Relaxed structures from a DFT study of Mo on Co's site at the basal ⟨a⟩ edge dislocation in Co (P63/mmc)

They can include metastable forms and reference structures, such as a clean host or a free molecule. Learned potentials proposed many of the starting structures, and made any amorphous part.

The defect in the dipole's cell (Co743Mo, net moment 1230.2 μB), relaxed in RPBE with the first 502 atoms held:
744
Lattice="39.1538 0 0 0.0682 24.4975 2.1788 0 0 8.7151" pbc="T T T"
Co 9.427 5.296 0.511
Co 12.111 5.293 0.528
Co 4.012 5.225 0.642
Co 6.728 5.303 0.561
Co 14.832 5.261 0.603
Co 38.115 0.956 0.746
Co 1.569 1.085 0.725
Co 4.181 1.202 0.7
Co 14.694 1.227 0.691
Co 6.795 1.272 0.68
Co 9.428 1.291 0.673
Co 12.07 1.279 0.676
Co 25.227 4.828 0.71
Co 27.77 4.785 0.712
Co 30.311 4.782 0.713
Co 32.853 4.818 0.712
Co 22.678 4.904 0.705
Co 35.397 4.888 0.71
Co 20.113 5.01 0.694
Co 37.952 4.985 0.704
Co 1.378 5.101 0.686
Co 17.511 5.135 0.667
Co 35.516 0.841 0.763
Co 5.88 9.446 0.857
Co 10.704 9.447 0.927
Co 8.297 9.457 0.914
Co 13.114 9.45 0.887
Co 8.098 3.301 1.234
Co 10.758 3.294 1.22
Co 2.815 3.167 1.345
Co 16.056 3.208 1.316
Co 5.452 3.277 1.287
Co 13.414 3.287 1.257
Co 31.605 2.765 1.446
Co 34.178 2.823 1.438
Co 36.756 2.914 1.421
Co 0.197 3.033 1.391
Co 18.688 3.068 1.37
Co 26.546 6.84 1.409
Co 29.05 6.818 1.407
Co 31.555 6.834 1.409
Co 24.046 6.899 1.417
Co 34.058 6.886 1.416
Co 21.556 6.989 1.432
Co 36.555 6.968 1.428
Co 39.034 7.077 1.449
Co 31.516 10.929 1.363
Co 33.972 10.98 1.388
Co 36.426 11.074 1.426
Co 36.335 15.195 1.408
Co 19.091 7.109 1.463
Co 2.326 7.209 1.496
Co 16.668 7.256 1.538
Co 38.873 11.199 1.466
Co 2.159 11.333 1.507
Co 16.831 11.371 1.524
Co 38.774 15.333 1.453
Co 2.073 15.455 1.482
Co 4.541 15.55 1.504
Co 7.018 15.61 1.521
Co 9.498 15.634 1.53
Co 11.977 15.621 1.527
Co 14.454 15.571 1.511
Co 4.726 7.351 1.606
Co 4.603 11.448 1.552
Co 7.053 11.51 1.598
Co 9.497 11.519 1.625
Co 11.937 11.513 1.614
Co 14.385 11.471 1.573
Co 7.105 7.394 1.748
Co 14.284 7.38 1.679
Co 9.499 7.357 1.81
Co 11.901 7.366 1.789
Co 8.084 5.301 2.708
Co 10.768 5.293 2.689
Co 13.466 5.29 2.739
Co 2.685 5.163 2.847
Co 16.184 5.202 2.819
Co 5.364 5.279 2.782
Co 24.104 8.946 2.848
Co 26.58 8.887 2.831
Co 29.059 8.865 2.824
Co 31.539 8.88 2.83
Co 34.017 8.931 2.846
Co 33.962 13.03 2.791
Co 36.408 13.135 2.837
Co 36.248 17.255 2.838
Co 36.815 0.895 2.934
Co 0.264 1.021 2.915
Co 2.875 1.147 2.892
Co 5.487 1.244 2.867
Co 16.001 1.18 2.883
Co 8.109 1.286 2.854
Co 10.75 1.288 2.852
Co 13.384 1.26 2.861
Co 26.499 4.802 2.89
Co 29.041 4.779 2.891
Co 31.582 4.795 2.891
Co 34.124 4.849 2.89
Co 23.953 4.862 2.887
Co 36.673 4.933 2.886
Co 0.084 5.042 2.875
Co 21.398 4.954 2.88
Co 18.818 5.07 2.862
Co 21.639 9.041 2.872
Co 36.488 9.019 2.867
Co 38.945 9.135 2.894
Co 19.189 9.169 2.905
Co 2.234 9.27 2.934
Co 38.848 13.268 2.879
Co 2.138 13.397 2.919
Co 38.682 17.392 2.898
Co 2 17.507 2.923
Co 4.494 17.596 2.936
Co 14.507 17.618 2.94
Co 6.996 17.656 2.944
Co 9.501 17.681 2.947
Co 12.005 17.668 2.946
Co 1.774 21.559 2.94
Co 4.356 21.657 2.92
Co 6.929 21.723 2.91
Co 12.077 21.736 2.91
Co 14.652 21.68 2.919
Co 9.502 21.751 2.907
Co 34.22 0.796 2.95
Co 16.754 9.315 2.956
Co 4.665 9.403 2.997
Co 14.325 9.43 3.032
Co 4.591 13.5 2.958
Co 14.402 13.522 2.971
Co 7.047 13.562 2.987
Co 9.499 13.581 2.998
Co 11.949 13.57 2.994
Co 35.703 21.3 3.024
Co 38.328 21.434 2.974
Co 9.501 9.449 3.107
Co 7.091 9.462 3.068
Co 11.908 9.45 3.091
Co 6.774 3.299 3.437
Co 9.428 3.297 3.399
Co 12.088 3.293 3.412
Co 1.503 3.099 3.549
Co 17.375 3.14 3.523
Co 4.133 3.23 3.496
Co 14.736 3.26 3.465
Co 32.892 2.789 3.622
Co 35.466 2.864 3.609
Co 38.051 2.971 3.586
Co 27.798 6.824 3.586
Co 30.302 6.821 3.586
Co 22.799 6.94 3.602
Co 25.295 6.865 3.591
Co 32.807 6.855 3.591
Co 35.308 6.923 3.6
Co 20.319 7.046 3.622
Co 37.798 7.02 3.615
Co 1.109 7.141 3.646
Co 32.744 10.949 3.552
Co 35.2 11.022 3.585
Co 37.65 11.134 3.625
Co 35.12 15.127 3.555
Co 37.553 15.265 3.612
Co 0.845 15.397 3.647
Co 3.142 19.59 3.646
Co 5.689 19.667 3.643
Co 8.231 19.712 3.642
Co 10.772 19.718 3.642
Co 13.314 19.685 3.644
Co 36.955 23.383 3.635
Co 0.411 23.512 3.613
Co 3.012 23.633 3.595
Co 5.606 23.722 3.579
Co 13.402 23.739 3.573
Co 15.998 23.662 3.589
Co 8.2 23.768 3.565
Co 10.802 23.773 3.561
Co 17.873 7.18 3.671
Co 3.531 7.281 3.721
Co 0.939 11.266 3.665
Co 18.051 11.304 3.68
Co 3.38 11.396 3.708
Co 15.61 11.429 3.727
Co 3.305 15.506 3.672
Co 5.779 15.585 3.692
Co 8.258 15.627 3.706
Co 10.738 15.632 3.709
Co 13.216 15.601 3.699
Co 37.147 19.369 3.677
Co 0.583 19.487 3.654
Co 34.343 23.275 3.661
Co 15.473 7.331 3.782
Co 5.828 11.487 3.755
Co 8.277 11.519 3.794
Co 10.717 11.517 3.803
Co 13.16 11.499 3.775
Co 5.916 7.396 3.861
Co 13.095 7.382 3.925
Co 8.299 7.373 3.97
Co 10.701 7.354 3.988
Co 6.728 5.302 4.919
Co 9.427 5.296 4.868
Co 12.111 5.294 4.886
Co 14.694 1.227 5.049
Co 6.795 1.272 5.037
Co 9.428 1.291 5.031
Co 12.07 1.279 5.034
Co 1.378 5.101 5.043
Co 17.511 5.135 5.024
Co 4.011 5.226 4.999
Co 14.831 5.261 4.96
Co 25.342 8.911 5.017
Co 27.82 8.871 5.004
Co 30.299 8.868 5.004
Co 32.779 8.901 5.016
Co 22.87 8.989 5.038
Co 35.254 8.971 5.035
Co 35.186 13.076 4.993
Co 37.628 13.2 5.037
Co 35.048 17.182 4.961
Co 35.516 0.841 5.121
Co 38.115 0.956 5.104
Co 1.569 1.085 5.083
Co 4.181 1.202 5.058
Co 25.227 4.828 5.067
Co 27.77 4.785 5.07
Co 30.311 4.782 5.07
Co 32.853 4.818 5.07
Co 22.678 4.904 5.063
Co 35.397 4.888 5.068
Co 20.113 5.01 5.052
Co 37.952 4.985 5.061
Co 20.412 9.102 5.065
Co 37.719 9.074 5.058
Co 1.014 9.201 5.09
Co 17.97 9.241 5.106
Co 3.45 9.34 5.14
Co 0.915 13.334 5.078
Co 3.363 13.453 5.117
Co 15.628 13.481 5.131
Co 37.459 17.326 5.054
Co 0.76 17.452 5.092
Co 3.245 17.555 5.109
Co 5.744 17.63 5.119
Co 13.257 17.647 5.123
Co 8.248 17.673 5.125
Co 10.753 17.679 5.126
Co 0.477 21.499 5.134
Co 3.067 21.612 5.108
Co 5.642 21.695 5.093
Co 8.215 21.742 5.087
Co 10.789 21.749 5.087
Co 13.364 21.713 5.092
Co 5.88 9.446 5.214
Co 15.539 9.382 5.171
Co 13.114 9.45 5.245
Co 5.819 13.536 5.153
Co 8.274 13.576 5.174
Co 10.724 13.579 5.176
Co 13.175 13.552 5.164
Co 37.018 21.367 5.176
Co 10.704 9.447 5.285
Co 8.297 9.457 5.272
Co 5.452 3.278 5.645
Co 8.099 3.301 5.591
Co 10.759 3.294 5.577
Co 13.414 3.287 5.615
Co 0.197 3.033 5.748
Co 18.688 3.068 5.727
Co 2.815 3.167 5.703
Co 16.056 3.208 5.674
Co 31.516 10.929 5.72
Co 33.972 10.98 5.746
Co 6.902 23.75 5.75
Co 9.5 23.775 5.739
Co 12.103 23.761 5.744
Co 31.605 2.765 5.803
Co 34.178 2.823 5.795
Co 36.756 2.914 5.778
Co 26.546 6.84 5.767
Co 29.05 6.818 5.765
Co 31.555 6.834 5.767
Co 24.046 6.899 5.774
Co 34.058 6.886 5.774
Co 21.556 6.989 5.789
Co 36.555 6.968 5.786
Co 19.091 7.109 5.82
Co 39.034 7.077 5.806
Co 36.426 11.074 5.784
Co 38.873 11.199 5.823
Co 36.335 15.195 5.766
Co 38.774 15.333 5.81
Co 2.073 15.455 5.839
Co 38.447 19.429 5.842
Co 1.865 19.542 5.828
Co 4.416 19.633 5.823
Co 6.96 19.694 5.821
Co 9.501 19.72 5.82
Co 12.043 19.706 5.822
Co 14.587 19.655 5.824
Co 35.649 23.324 5.827
Co 38.261 23.447 5.803
Co 1.712 23.575 5.783
Co 4.309 23.683 5.766
Co 14.7 23.706 5.76
Co 2.326 7.209 5.854
Co 16.668 7.256 5.895
Co 2.159 11.333 5.865
Co 4.603 11.448 5.91
Co 16.831 11.371 5.882
Co 14.385 11.471 5.93
Co 4.541 15.55 5.861
Co 7.018 15.61 5.879
Co 9.498 15.634 5.888
Co 11.977 15.621 5.884
Co 14.454 15.571 5.869
Co 35.831 19.305 5.878
Co 4.726 7.352 5.964
Co 14.284 7.38 6.036
Co 7.053 11.51 5.956
Co 9.497 11.519 5.982
Co 11.937 11.513 5.972
Co 7.105 7.393 6.106
Co 11.901 7.366 6.147
Co 9.498 7.357 6.167
Co 10.768 5.293 7.047
Co 5.364 5.28 7.14
Co 8.084 5.301 7.065
Co 13.467 5.29 7.097
Co 33.962 13.03 7.148
Co 2.875 1.147 7.249
Co 5.487 1.244 7.225
Co 16.001 1.18 7.24
Co 8.109 1.286 7.211
Co 10.75 1.288 7.21
Co 13.385 1.26 7.218
Co 26.499 4.802 7.247
Co 29.041 4.779 7.249
Co 31.582 4.795 7.249
Co 34.124 4.849 7.248
Co 23.953 4.862 7.244
Co 36.673 4.933 7.244
Co 0.084 5.042 7.233
Co 21.398 4.954 7.237
Co 18.818 5.07 7.22
Co 2.685 5.163 7.205
Co 16.184 5.202 7.176
Co 24.104 8.946 7.205
Co 26.58 8.887 7.188
Co 29.059 8.865 7.181
Co 31.539 8.88 7.188
Co 34.017 8.931 7.204
Co 21.639 9.041 7.229
Co 36.488 9.019 7.225
Co 36.408 13.135 7.194
Co 38.848 13.268 7.237
Co 36.248 17.255 7.195
Co 34.22 0.796 7.308
Co 36.815 0.895 7.292
Co 0.264 1.021 7.273
Co 38.945 9.135 7.252
Co 19.189 9.169 7.262
Co 2.234 9.27 7.291
Co 16.754 9.314 7.314
Co 2.138 13.397 7.276
Co 4.591 13.5 7.315
Co 14.402 13.522 7.328
Co 7.047 13.562 7.345
Co 38.682 17.392 7.256
Co 2 17.507 7.28
Co 4.494 17.596 7.293
Co 14.507 17.618 7.297
Co 6.996 17.656 7.302
Co 9.501 17.681 7.305
Co 12.005 17.668 7.304
Co 38.328 21.434 7.332
Co 1.774 21.558 7.298
Co 4.356 21.658 7.278
Co 6.929 21.723 7.268
Co 12.077 21.736 7.267
Co 14.652 21.68 7.276
Co 9.502 21.751 7.265
Co 4.665 9.403 7.354
Co 14.325 9.43 7.389
Co 7.091 9.461 7.426
Co 11.908 9.45 7.449
Co 9.499 13.581 7.356
Co 11.949 13.57 7.351
Co 35.703 21.3 7.382
Co 9.501 9.449 7.464
Co 6.773 3.299 7.794
Co 9.428 3.296 7.756
Co 12.088 3.293 7.769
Co 14.736 3.26 7.823
Co 38.051 2.971 7.944
Co 1.503 3.099 7.906
Co 17.375 3.14 7.881
Co 4.133 3.23 7.853
Co 27.798 6.824 7.944
Co 30.302 6.821 7.944
Co 25.295 6.865 7.948
Co 32.807 6.855 7.948
Co 32.744 10.949 7.909
Co 35.2 11.022 7.943
Co 35.12 15.127 7.912
Co 5.605 23.722 7.937
Co 13.402 23.739 7.93
Co 15.998 23.662 7.947
Co 8.2 23.768 7.922
Co 10.802 23.773 7.919
Co 32.892 2.789 7.979
Co 35.466 2.864 7.967
Co 22.799 6.94 7.959
Co 35.308 6.923 7.958
Co 20.319 7.046 7.98
Co 37.798 7.02 7.973
Co 1.109 7.141 8.003
Co 17.873 7.18 8.028
Co 37.65 11.134 7.982
Co 0.939 11.266 8.022
Co 18.051 11.304 8.037
Co 37.553 15.265 7.969
Co 0.845 15.397 8.005
Co 3.305 15.506 8.03
Co 5.779 15.585 8.049
Co 37.147 19.368 8.035
Co 0.583 19.487 8.012
Co 3.142 19.59 8.003
Co 5.689 19.667 8
Co 8.231 19.712 7.999
Co 10.772 19.718 8
Co 13.314 19.685 8.001
Co 34.343 23.275 8.018
Co 36.955 23.383 7.993
Co 0.411 23.512 7.971
Co 3.012 23.633 7.953
Co 3.531 7.281 8.078
Co 15.473 7.33 8.139
Co 3.38 11.396 8.066
Co 15.61 11.429 8.085
Co 5.828 11.487 8.112
Co 13.16 11.5 8.132
Co 8.258 15.627 8.063
Co 10.738 15.632 8.067
Co 13.216 15.601 8.056
Co 5.916 7.397 8.218
Co 8.276 11.519 8.152
Co 10.717 11.517 8.16
Co 8.298 7.372 8.327
Co 10.701 7.354 8.346
Co 13.095 7.382 8.282
Co 35.186 13.076 9.35
Co 35.048 17.182 9.318
Co 25.342 8.911 9.374
Co 27.82 8.871 9.362
Co 30.299 8.868 9.361
Co 32.779 8.901 9.373
Co 22.87 8.989 9.395
Co 35.254 8.971 9.392
Co 20.412 9.102 9.423
Co 37.719 9.074 9.416
Co 1.014 9.201 9.448
Co 37.628 13.2 9.395
Co 0.915 13.334 9.435
Co 37.459 17.326 9.411
Co 0.76 17.452 9.449
Co 5.642 21.695 9.45
Co 8.215 21.742 9.444
Co 10.789 21.749 9.444
Co 13.364 21.713 9.449
Co 17.97 9.241 9.464
Co 3.45 9.34 9.498
Co 15.539 9.382 9.529
Co 3.363 13.453 9.475
Co 5.819 13.536 9.511
Co 15.628 13.481 9.489
Co 8.274 13.576 9.531
Co 10.724 13.579 9.534
Co 13.175 13.551 9.521
Co 3.245 17.555 9.466
Co 5.744 17.63 9.477
Co 13.257 17.647 9.48
Co 8.248 17.673 9.482
Co 10.753 17.679 9.484
Co 37.018 21.367 9.533
Co 0.477 21.499 9.492
Co 3.066 21.612 9.465
Co 1.712 23.575 10.14
Co 4.309 23.683 10.124
Co 6.902 23.75 10.108
Co 14.7 23.706 10.117
Co 9.5 23.776 10.097
Co 12.103 23.761 10.102
Co 35.831 19.305 10.236
Co 38.447 19.429 10.2
Co 1.865 19.542 10.185
Co 4.416 19.632 10.18
Co 6.96 19.694 10.178
Co 9.501 19.72 10.178
Co 12.043 19.706 10.179
Co 14.587 19.655 10.181
Co 35.649 23.324 10.184
Co 38.261 23.447 10.16
Co 19.923 0.988 0.741
Co 17.308 1.121 0.717
Co 27.726 0.736 0.794
Co 30.327 0.727 0.793
Co 25.125 0.774 0.778
Co 32.924 0.762 0.779
Co 22.528 0.866 0.762
Co 24.243 15.076 1.342
Co 23.881 2.839 1.432
Co 26.456 2.774 1.444
Co 29.032 2.75 1.447
Co 21.294 2.941 1.408
Co 26.616 10.934 1.365
Co 29.066 10.917 1.357
Co 24.161 10.994 1.392
Co 21.71 11.097 1.434
Co 21.818 15.224 1.416
Co 19.27 11.235 1.478
Co 19.379 15.366 1.459
Co 16.924 15.484 1.488
Co 29.082 17.146 2.547
Co 26.688 17.109 2.592
Co 31.479 17.115 2.584
Co 29.071 12.98 2.729
Co 31.512 12.982 2.747
Co 24.302 17.08 2.739
Co 33.857 17.119 2.71
Co 24.179 13.039 2.796
Co 26.63 12.984 2.751
Co 21.735 13.158 2.84
Co 21.917 17.292 2.846
Co 23.829 0.813 2.949
Co 21.226 0.923 2.929
Co 18.616 1.056 2.908
Co 19.298 13.302 2.887
Co 16.854 13.429 2.931
Co 19.476 17.422 2.902
Co 17.001 17.535 2.926
Co 17.231 21.589 2.935
Co 26.423 0.747 2.967
Co 29.027 0.725 2.973
Co 31.627 0.74 2.966
Co 22.47 21.318 3.017
Co 19.829 21.467 2.966
Co 25.103 21.24 3.11
Co 27.745 21.207 3.125
Co 30.416 21.202 3.126
Co 33.065 21.208 3.081
Co 27.875 15.047 3.436
Co 30.28 15.046 3.434
Co 27.842 10.921 3.538
Co 30.29 10.92 3.537
Co 25.462 15.043 3.488
Co 32.692 15.042 3.482
Co 25.169 2.802 3.618
Co 27.744 2.755 3.625
Co 30.319 2.752 3.626
Co 22.59 2.884 3.6
Co 19.995 3.001 3.569
Co 22.934 11.04 3.592
Co 25.388 10.958 3.555
Co 20.489 11.164 3.635
Co 23.023 15.134 3.566
Co 20.599 15.299 3.618
Co 15.859 19.616 3.646
Co 21.21 23.409 3.628
Co 18.598 23.547 3.606
Co 18.153 15.429 3.654
Co 15.691 15.532 3.679
Co 34.492 19.244 3.732
Co 20.999 19.399 3.673
Co 18.415 19.518 3.653
Co 26.456 23.236 3.678
Co 29.091 23.208 3.683
Co 31.727 23.22 3.678
Co 23.822 23.299 3.658
Co 23.638 19.246 3.752
Co 26.421 19.2 3.843
Co 29.087 19.205 3.849
Co 31.771 19.196 3.811
Co 27.881 17.138 4.733
Co 30.284 17.135 4.734
Co 25.494 17.11 4.824
Co 32.669 17.1 4.816
Co 27.852 12.979 4.913
Co 30.291 12.979 4.912
Co 32.737 12.998 4.946
Co 25.404 13.005 4.951
Co 22.956 13.093 5
Co 20.517 13.231 5.043
Co 23.109 17.194 4.977
Co 30.329 0.728 5.149
Co 25.126 0.775 5.135
Co 32.924 0.762 5.137
Co 22.528 0.864 5.118
Co 19.921 0.99 5.097
Co 17.308 1.122 5.074
Co 18.077 13.368 5.088
Co 20.698 17.356 5.06
Co 18.241 17.482 5.095
Co 15.755 17.579 5.112
Co 18.526 21.532 5.127
Co 15.939 21.639 5.103
Co 27.725 0.732 5.151
Co 34.385 21.243 5.231
Co 23.772 21.255 5.238
Co 21.135 21.4 5.166
Co 26.429 21.209 5.299
Co 29.087 21.206 5.311
Co 31.744 21.199 5.287
Co 26.67 15.036 5.631
Co 31.484 15.038 5.632
Co 29.076 15.051 5.607
Co 26.615 10.934 5.722
Co 29.066 10.918 5.714
Co 24.162 10.992 5.75
Co 24.246 15.087 5.701
Co 33.905 15.071 5.696
Co 23.881 2.838 5.789
Co 26.456 2.774 5.801
Co 29.032 2.75 5.804
Co 21.294 2.941 5.766
Co 21.71 11.099 5.792
Co 19.269 11.234 5.836
Co 21.814 15.219 5.775
Co 19.377 15.365 5.817
Co 16.923 15.484 5.846
Co 19.699 19.461 5.839
Co 17.134 19.57 5.828
Co 25.135 23.246 5.844
Co 33.037 23.24 5.85
Co 22.518 23.35 5.82
Co 19.903 23.481 5.795
Co 17.296 23.609 5.776
Co 22.295 19.33 5.866
Co 27.77 23.217 5.86
Co 30.412 23.211 5.86
Co 25.03 19.22 5.952
Co 27.759 19.202 6.017
Co 30.428 19.201 6.018
Co 33.131 19.204 5.953
Co 26.685 17.105 6.941
Co 29.081 17.146 6.904
Co 31.479 17.115 6.941
Co 26.633 12.982 7.107
Co 29.072 12.979 7.087
Co 31.513 12.982 7.105
Co 24.308 17.141 7.082
Co 33.857 17.12 7.068
Co 24.176 13.039 7.153
Co 21.735 13.16 7.201
Co 19.298 13.301 7.245
Co 21.913 17.285 7.206
Co 26.424 0.747 7.322
Co 29.028 0.728 7.33
Co 31.628 0.741 7.323
Co 23.828 0.813 7.304
Co 21.225 0.926 7.286
Co 18.615 1.057 7.266
Co 16.854 13.429 7.289
Co 19.475 17.423 7.26
Co 17 17.534 7.284
Co 19.825 21.47 7.323
Co 17.23 21.589 7.292
Co 33.066 21.209 7.439
Co 22.442 21.333 7.369
Co 25.102 21.21 7.458
Co 27.762 21.203 7.481
Co 30.419 21.204 7.483
Co 25.458 15.027 7.832
Co 27.872 15.048 7.796
Co 30.279 15.045 7.792
Co 32.692 15.042 7.839
Co 19.994 3.002 7.928
Co 27.842 10.921 7.895
Co 30.291 10.919 7.894
Co 22.934 11.039 7.949
Co 25.388 10.958 7.912
Co 23.033 15.152 7.919
Co 25.169 2.801 7.975
Co 27.744 2.756 7.982
Co 30.319 2.753 7.984
Co 22.59 2.885 7.958
Co 20.489 11.164 7.993
Co 20.6 15.296 7.977
Co 18.153 15.428 8.011
Co 15.691 15.532 8.037
Co 23.612 19.27 8.042
Co 20.993 19.401 8.029
Co 18.414 19.518 8.011
Co 15.859 19.616 8.004
Co 26.449 23.23 8.029
Co 29.088 23.21 8.041
Co 31.727 23.22 8.036
Co 23.829 23.298 8.007
Co 21.209 23.415 7.987
Co 18.598 23.548 7.964
Co 26.428 19.184 8.143
Co 34.492 19.244 8.089
Co 29.09 19.209 8.205
Co 31.771 19.197 8.17
Co 27.882 17.148 9.095
Co 30.284 17.133 9.09
Co 25.51 17.039 9.17
Co 32.669 17.101 9.174
Co 25.405 13.002 9.308
Co 27.852 12.979 9.271
Co 30.291 12.979 9.27
Co 32.737 12.998 9.304
Co 23.12 17.209 9.331
Co 22.955 13.095 9.354
Co 20.517 13.231 9.401
Co 18.077 13.369 9.446
Co 20.704 17.359 9.417
Co 18.242 17.483 9.452
Co 15.756 17.579 9.47
Co 21.132 21.405 9.525
Co 18.525 21.532 9.485
Co 15.94 21.639 9.461
Co 26.457 21.235 9.629
Co 31.743 21.199 9.645
Co 34.385 21.243 9.588
Co 23.742 21.295 9.564
Co 29.09 21.212 9.668
Co 26.671 15.036 9.996
Co 31.484 15.038 9.989
Co 29.077 15.051 9.964
Co 33.905 15.071 10.054
Co 17.296 23.609 10.134
Co 22.285 19.338 10.226
Co 19.697 19.461 10.196
Co 17.133 19.57 10.185
Co 25.137 23.244 10.208
Co 27.775 23.228 10.223
Co 30.413 23.214 10.218
Co 33.038 23.241 10.207
Co 22.512 23.361 10.184
Co 19.901 23.483 10.153
Mo 25.008 19.238 10.289
Co 33.136 19.204 10.309
Co 27.779 19.209 10.379
Co 30.427 19.201 10.375
